Relaxed surfaces of ZrHf3N2 (Pm)

Miller indices refer to the conventional cell with roughly a = 5.5 Å, b = 3.2 Å, c = 5.2 Å, beta = 90.1°. A slab's termination, or an adsorbate's site, needn't be the most stable one. Unless it was free, the lattice is the bulk crystal's, which may come from another functional.

A (102) slab (15 Hf, 10 N and 5 Zr atoms), relaxed in r2SCAN with the first 10 atoms held:
30
Lattice="3.2463 0 0 0 12.1224 0 0 0 26.2706" pbc="T T F"
N 0 9.388 11.002
Hf 0 5.411 11.337
Hf 1.623 10.778 11.672
N 1.623 0.834 12.232
Hf 1.623 3.031 12.728
Zr 0 8.397 13.062
N 0 4.434 13.368
Hf 0 0.457 13.703
Hf 1.623 5.823 14.038
N 1.623 8.002 14.598
N 1.623 10.824 7.866
Hf 1.623 0.693 8.251
N 0 2.129 8.513
Zr 0 6.302 8.477
Hf 0 10.015 8.787
Hf 1.623 3.604 9.157
N 1.623 5.794 9.853
Hf 1.623 7.922 10.526
Zr 0 1.303 10.745
Hf 1.623 10.183 15.278
Zr 0 3.617 15.502
N 0 11.623 15.746
Hf 0 7.524 16.021
Hf 1.623 0.989 16.304
N 1.623 3.147 17.054
Hf 1.623 5.394 17.735
Zr 0 11.13 17.932
N 0 6.931 18.248
Hf 0 2.695 18.34
Hf 1.623 8.388 18.419

A (11-1) slab (30 Hf, 20 N and 10 Zr atoms), relaxed in r2SCAN with the first 18 atoms held:
60
Lattice="6.1506 0 0 2.7987 12.3086 0 0 0 27.2992" pbc="T T F"
Hf 3.616 2.443 11.414
Hf 8.09 8.598 11.414
N 4.826 6.094 12.42
N 3.15 12.248 12.42
Hf 1.603 3.64 13.422
Hf 6.078 9.794 13.422
Zr 2.248 0.508 13.529
Zr 6.722 6.663 13.529
N 3.475 2.433 13.648
N 7.95 8.587 13.648
Hf 4.686 4.33 13.766
Hf 3.01 10.484 13.766
Hf 5.329 1.197 13.873
Hf 3.653 7.352 13.873
N 6.539 4.848 14.88
N 4.863 11.002 14.88
Hf 3.316 2.394 15.881
Hf 7.791 8.548 15.881
N 7.597 8.625 7.978
Zr 3.34 9.074 8.541
N 6.155 4.897 8.617
Hf 4.286 5.996 8.625
N 4.454 11.052 8.564
Zr 5.005 2.959 8.673
Hf 8.747 12.22 8.665
Hf 2.858 0.604 8.947
Hf 7.345 6.786 8.9
Hf 6.332 9.912 8.944
Hf 1.897 3.745 8.994
N 3.074 7.337 9.932
N 4.761 1.167 9.967
Hf 6 4.859 10.989
Zr 5.001 7.887 11.017
Hf 4.324 11.041 10.978
Zr 0.52 1.754 11.051
N 6.248 9.794 11.144
N 1.771 3.666 11.182
Hf 2.931 5.586 11.318
Hf 7.406 11.73 11.323
Zr 2.313 5.421 15.991
Zr 6.803 11.558 15.981
N 5.176 1.193 16.11
Hf 6.407 3.075 16.235
N 3.501 7.374 16.154
Hf 5.394 6.089 16.322
Hf 4.726 9.257 16.276
Hf 3.725 12.272 16.309
N 2.131 3.632 17.339
N 6.625 9.782 17.372
Hf 5.042 1.105 18.298
Zr 4.069 4.204 18.389
Hf 3.413 7.248 18.363
Zr 2.4 10.34 18.435
Hf 1.911 1.862 18.578
Hf 7.105 4.883 18.644
N 5.315 6.122 18.73
Hf 6.386 8.043 18.668
Hf 5.436 11.134 18.672
N 3.604 12.293 18.684
N 2.083 8.451 19.331

A (110) slab (15 Hf, 10 N and 5 Zr atoms), relaxed in r2SCAN with the first 10 atoms held:
30
Lattice="5.2241 0 0 0.0441 6.3783 0 0 0 27.9674" pbc="T T F"
Hf 1.227 1.397 12.084
Zr 1.477 4.586 12.084
Hf 4.081 3.096 13.089
Hf 3.874 6.285 13.089
N 0.031 1.409 13.977
N 2.701 4.628 13.995
Zr 1.477 2.934 14.879
Hf 1.271 6.123 14.879
Hf 4.081 1.444 15.884
Hf 3.874 4.633 15.883
Hf 4.117 0.248 7.743
Hf 3.766 3.446 7.738
N 2.659 1.645 8.327
N 5.256 4.779 8.338
Zr 1.571 6.183 9.223
Hf 1.136 2.99 9.253
Hf 3.799 1.655 10.342
Hf 4.113 4.848 10.347
N 0.044 3.066 11.188
N 2.683 6.29 11.205
N 2.713 2.968 16.786
N 0.065 6.128 16.763
Zr 1.504 1.19 17.638
Hf 1.246 4.39 17.623
Hf 3.797 3.041 18.72
Hf 4.219 6.235 18.714
N 2.712 1.255 19.646
N 0.068 4.413 19.627
Hf 1.212 2.601 20.235
Zr 1.606 5.747 20.257

A (201) slab (15 Hf, 10 N and 5 Zr atoms), relaxed in r2SCAN with the first 9 atoms held:
30
Lattice="3.2463 0 0 0 11.7639 0 0 0 26.2613" pbc="T T F"
Hf 0 6.266 11.339
Hf 1.623 0.587 11.447
N 1.623 10.3 12.376
Hf 1.623 8.225 13.245
Zr 0 2.544 13.351
N 0 6.712 13.548
Hf 0 10.887 13.777
Hf 1.623 5.207 13.885
N 1.623 3.156 14.814
N 1.623 0.94 8.109
N 0 9.323 8.526
Hf 1.623 10.714 8.5
Zr 0 5.097 8.568
Hf 0 1.919 8.816
Hf 1.623 7.758 9.008
N 1.623 5.713 9.906
Hf 1.623 3.672 10.871
Zr 0 9.644 10.941
N 0 2.107 11.025
Hf 1.623 1.09 15.745
Zr 0 7.121 15.799
N 0 11.337 15.981
Hf 0 3.785 16.203
Hf 1.623 9.804 16.299
N 1.623 7.74 17.287
Hf 1.623 5.629 18.162
Zr 0 11.613 18.213
Hf 1.623 2.618 18.594
N 0 4.04 18.553
Hf 0 8.331 18.556

A (20-1) slab (15 Hf, 10 N and 5 Zr atoms), relaxed in r2SCAN with the first 10 atoms held:
30
Lattice="3.2463 0 0 0 11.842 0 0 0 26.2244" pbc="T T F"
N 0 7.231 11.458
Hf 0 9.304 12.344
Hf 1.623 3.179 12.45
N 1.623 10.79 12.655
Hf 1.623 6.624 12.876
Zr 0 0.501 12.982
N 0 2.602 13.88
Hf 0 4.675 14.766
Hf 1.623 10.392 14.872
N 1.623 6.162 15.077
Hf 1.623 0.583 7.71
Hf 0 6.63 7.665
N 1.623 8.029 7.7
Hf 1.623 3.851 8.086
Zr 0 9.679 8.07
N 0 11.814 8.977
Hf 0 2.038 9.966
Hf 1.623 7.846 10.042
N 1.623 3.572 10.246
Hf 1.623 11.191 10.436
Zr 0 5.131 10.518
Hf 1.623 1.953 15.275
Zr 0 7.78 15.308
N 0 9.83 16.333
Hf 0 0.057 17.188
Hf 1.623 6.058 17.328
N 1.623 1.578 17.63
Hf 1.623 9.218 17.611
Zr 0 3.03 17.722
N 0 5.061 18.003

A (011) slab (15 Hf, 10 N and 5 Zr atoms), relaxed in r2SCAN with the first 10 atoms held:
30
Lattice="5.4905 0 0 -0.042 6.1505 0 0 0 27.5296" pbc="T T F"
Zr 1.768 2.222 11.758
Hf 0.976 5.299 11.757
Hf 3.761 0.2 13.015
Hf 4.511 3.272 13.016
N 2.787 2.046 13.778
N -0.014 5.151 13.76
Hf 1.018 0.862 14.514
Zr 1.768 3.936 14.515
Hf 3.761 1.913 15.772
Hf 4.511 4.986 15.773
Hf 3.758 2.836 7.729
Hf 4.446 5.912 7.737
N 0 1.657 8.228
N 2.723 4.686 8.215
Zr 1.825 0.512 8.954
Hf 0.921 3.597 8.968
Hf 4.514 1.5 10.315
Hf 3.718 4.579 10.308
N 2.76 0.322 11.022
N 0.008 3.429 11.006
N 0.006 0.722 16.518
N 2.805 3.769 16.536
Hf 1.025 2.62 17.226
Zr 1.766 5.709 17.235
Hf 4.6 0.538 18.559
Hf 3.712 3.614 18.559
N 0.006 2.494 19.304
N 2.812 5.537 19.328
Zr 1.777 1.293 19.844
Hf 1.056 4.354 19.8
